Relaxed structures from a DFT study of SiHSiH adsorbed on Rh(111)

They can include metastable forms and reference structures, such as a clean host or a free molecule. Learned potentials proposed many of the starting structures, and made any amorphous part.

A slab (H2Rh64Si2), relaxed in rev-vdW-DF2 with the first 32 atoms held:
68
Lattice="10.7803 0 0 -5.3901 9.336 0 0 0 22.5" pbc="T T F"
Rh 0 1.556 6
Rh 2.695 1.556 6
Rh 5.39 1.556 6
Rh 8.085 1.556 6
Rh -1.347 3.89 6
Rh 1.347 3.89 6
Rh 4.043 3.89 6
Rh 6.738 3.89 6
Rh -2.695 6.224 6
Rh 0 6.224 6
Rh 2.695 6.224 6
Rh 5.39 6.224 6
Rh -4.043 8.558 6
Rh -1.348 8.558 6
Rh 1.348 8.558 6
Rh 4.043 8.558 6
Rh 1.347 0.778 8.2
Rh 4.043 0.778 8.2
Rh 6.738 0.778 8.2
Rh 9.433 0.778 8.2
Rh 0 3.112 8.2
Rh 2.695 3.112 8.2
Rh 5.39 3.112 8.2
Rh 8.085 3.112 8.2
Rh -1.347 5.446 8.2
Rh 1.347 5.446 8.2
Rh 4.043 5.446 8.2
Rh 6.738 5.446 8.2
Rh -2.695 7.78 8.2
Rh 0 7.78 8.2
Rh 2.695 7.78 8.2
Rh 5.39 7.78 8.2
Rh 5.38 0.015 10.348
Rh 1.364 2.35 10.331
Rh 2.678 0.002 10.368
Rh 8.083 0.006 10.393
Rh 10.761 0.003 10.372
Rh 4.053 2.339 10.371
Rh 6.753 2.323 10.393
Rh 9.424 2.319 10.379
Rh -0.015 4.659 10.371
Rh 2.696 4.682 10.372
Rh 5.391 4.673 10.376
Rh 8.082 4.66 10.368
Rh -1.354 7.003 10.362
Rh 1.351 6.994 10.355
Rh 4.036 7.029 10.398
Rh 6.726 7.008 10.368
Rh 0.083 1.591 12.497
Rh 2.7 1.568 12.521
Rh 5.356 1.565 12.543
Rh 1.353 3.9 12.523
Rh 4.035 3.902 12.535
Rh 6.724 3.894 12.544
Rh -2.708 6.214 12.529
Rh -0.029 6.194 12.531
Rh 2.685 6.222 12.542
Rh 5.386 6.226 12.547
Rh 1.209 8.496 12.502
Rh -1.395 8.555 12.524
Rh -1.37 3.895 12.555
Rh -4.037 8.542 12.555
Rh 8.027 1.573 12.778
Rh 4.067 8.533 12.781
Si 9.759 1.084 14.343
Si 2.324 9.041 14.33
H 9.965 1.219 15.822
H 2.113 8.907 15.809

A slab (H2Rh64Si2), relaxed in rev-vdW-DF2 with the first 32 atoms held:
68
Lattice="10.7803 0 0 -5.3901 9.336 0 0 0 22.5" pbc="T T F"
Rh 0 1.556 6
Rh 2.695 1.556 6
Rh 5.39 1.556 6
Rh 8.085 1.556 6
Rh -1.347 3.89 6
Rh 1.347 3.89 6
Rh 4.043 3.89 6
Rh 6.738 3.89 6
Rh -2.695 6.224 6
Rh 0 6.224 6
Rh 2.695 6.224 6
Rh 5.39 6.224 6
Rh -4.043 8.558 6
Rh -1.348 8.558 6
Rh 1.348 8.558 6
Rh 4.043 8.558 6
Rh 1.347 0.778 8.2
Rh 4.043 0.778 8.2
Rh 6.738 0.778 8.2
Rh 9.433 0.778 8.2
Rh 0 3.112 8.2
Rh 2.695 3.112 8.2
Rh 5.39 3.112 8.2
Rh 8.085 3.112 8.2
Rh -1.347 5.446 8.2
Rh 1.347 5.446 8.2
Rh 4.043 5.446 8.2
Rh 6.738 5.446 8.2
Rh -2.695 7.78 8.2
Rh 0 7.78 8.2
Rh 2.695 7.78 8.2
Rh 5.39 7.78 8.2
Rh 10.753 0.016 10.326
Rh -0.012 4.658 10.35
Rh 1.35 7.018 10.349
Rh 8.067 0.003 10.373
Rh 1.35 2.325 10.37
Rh 4.037 2.327 10.37
Rh 6.726 2.341 10.372
Rh 9.421 2.348 10.373
Rh -2.697 4.694 10.4
Rh 2.691 4.67 10.36
Rh 5.394 4.677 10.37
Rh -4.031 7.008 10.374
Rh -1.354 7.006 10.391
Rh 4.051 7.004 10.37
Rh -2.695 9.323 10.375
Rh -0.024 9.324 10.4
Rh -0.022 1.571 12.522
Rh 5.384 1.561 12.543
Rh 8.074 1.562 12.531
Rh -1.348 3.882 12.549
Rh 1.365 3.859 12.526
Rh 4.048 3.887 12.525
Rh 6.73 3.893 12.543
Rh 0.128 6.15 12.503
Rh 2.731 6.224 12.526
Rh -4.139 8.614 12.501
Rh 1.354 8.562 12.548
Rh 4.019 8.57 12.522
Rh 2.697 1.569 12.557
Rh 5.38 6.215 12.557
Rh -2.708 6.193 12.775
Rh -1.327 8.585 12.775
Si -0.953 6.774 14.327
Si -3.084 8.004 14.342
H -0.735 6.645 15.805
H -3.303 8.141 15.82

A slab (H2Rh64Si2), relaxed in rev-vdW-DF2 with the first 32 atoms held:
68
Lattice="10.7803 0 0 -5.3901 9.336 0 0 0 22.5" pbc="T T F"
Rh 0 1.556 6
Rh 2.695 1.556 6
Rh 5.39 1.556 6
Rh 8.085 1.556 6
Rh -1.347 3.89 6
Rh 1.347 3.89 6
Rh 4.043 3.89 6
Rh 6.738 3.89 6
Rh -2.695 6.224 6
Rh 0 6.224 6
Rh 2.695 6.224 6
Rh 5.39 6.224 6
Rh -4.043 8.558 6
Rh -1.348 8.558 6
Rh 1.348 8.558 6
Rh 4.043 8.558 6
Rh 1.347 0.778 8.2
Rh 4.043 0.778 8.2
Rh 6.738 0.778 8.2
Rh 9.433 0.778 8.2
Rh 0 3.112 8.2
Rh 2.695 3.112 8.2
Rh 5.39 3.112 8.2
Rh 8.085 3.112 8.2
Rh -1.347 5.446 8.2
Rh 1.347 5.446 8.2
Rh 4.043 5.446 8.2
Rh 6.738 5.446 8.2
Rh -2.695 7.78 8.2
Rh 0 7.78 8.2
Rh 2.695 7.78 8.2
Rh 5.39 7.78 8.2
Rh 0.004 0.007 10.367
Rh 2.699 0.013 10.373
Rh 5.379 0.013 10.372
Rh 8.074 0.005 10.365
Rh 1.348 2.328 10.37
Rh 4.04 2.319 10.382
Rh 6.732 2.327 10.373
Rh 9.43 2.328 10.366
Rh 0.001 4.67 10.361
Rh 2.694 4.663 10.371
Rh 5.383 4.663 10.369
Rh 8.078 4.671 10.361
Rh -4.037 7.008 10.367
Rh -1.349 7.007 10.366
Rh 1.337 7.009 10.363
Rh 4.039 7.003 10.362
Rh -0.038 1.563 12.531
Rh 8.104 1.558 12.533
Rh -1.355 3.892 12.522
Rh 6.763 3.913 12.549
Rh -2.7 6.203 12.528
Rh -0.003 6.205 12.529
Rh 2.695 6.237 12.529
Rh 5.38 6.236 12.526
Rh 4.037 8.558 12.529
Rh 2.658 1.591 12.634
Rh 5.411 1.59 12.636
Rh 1.305 3.918 12.555
Rh 4.032 3.937 12.587
Rh -4.104 8.526 12.602
Rh -1.35 8.51 12.604
Rh 1.401 8.523 12.606
H 2.652 3.174 13.575
H 5.402 3.175 13.572
Si -2.767 9.316 14.317
Si 0.07 9.321 14.321

A slab (H2Rh64Si2), relaxed in rev-vdW-DF2 with the first 32 atoms held:
68
Lattice="10.7803 0 0 -5.3901 9.336 0 0 0 22.5" pbc="T T F"
Rh 0 1.556 6
Rh 2.695 1.556 6
Rh 5.39 1.556 6
Rh 8.085 1.556 6
Rh -1.347 3.89 6
Rh 1.347 3.89 6
Rh 4.043 3.89 6
Rh 6.738 3.89 6
Rh -2.695 6.224 6
Rh 0 6.224 6
Rh 2.695 6.224 6
Rh 5.39 6.224 6
Rh -4.043 8.558 6
Rh -1.348 8.558 6
Rh 1.348 8.558 6
Rh 4.043 8.558 6
Rh 1.347 0.778 8.2
Rh 4.043 0.778 8.2
Rh 6.738 0.778 8.2
Rh 9.433 0.778 8.2
Rh 0 3.112 8.2
Rh 2.695 3.112 8.2
Rh 5.39 3.112 8.2
Rh 8.085 3.112 8.2
Rh -1.347 5.446 8.2
Rh 1.347 5.446 8.2
Rh 4.043 5.446 8.2
Rh 6.738 5.446 8.2
Rh -2.695 7.78 8.2
Rh 0 7.78 8.2
Rh 2.695 7.78 8.2
Rh 5.39 7.78 8.2
Rh 2.687 0.006 10.367
Rh 5.391 0.007 10.368
Rh 8.086 0.008 10.382
Rh 10.77 0.007 10.382
Rh 1.342 2.327 10.371
Rh 4.039 2.33 10.376
Rh 6.736 2.328 10.366
Rh 9.429 2.318 10.364
Rh -0.005 4.668 10.366
Rh 2.69 4.679 10.369
Rh 5.385 4.679 10.373
Rh 8.081 4.668 10.369
Rh -1.352 7.006 10.362
Rh 1.355 7.006 10.363
Rh 4.04 7.028 10.391
Rh 6.724 7.006 10.358
Rh 2.699 1.568 12.542
Rh 5.362 1.572 12.54
Rh -1.356 3.911 12.538
Rh 1.346 3.904 12.534
Rh 4.036 3.898 12.533
Rh 6.724 3.907 12.536
Rh -2.698 6.217 12.531
Rh -0.011 6.219 12.529
Rh 2.686 6.206 12.537
Rh 5.386 6.206 12.54
Rh -1.355 8.559 12.535
Rh 0.001 1.646 12.6
Rh 8.058 1.649 12.599
Rh -3.968 8.513 12.581
Rh 1.263 8.52 12.58
Rh 4.037 8.526 12.703
Si 0.159 0.05 14.257
Si 7.923 0.049 14.258
H 0.198 0.112 15.757
H 7.883 0.107 15.758
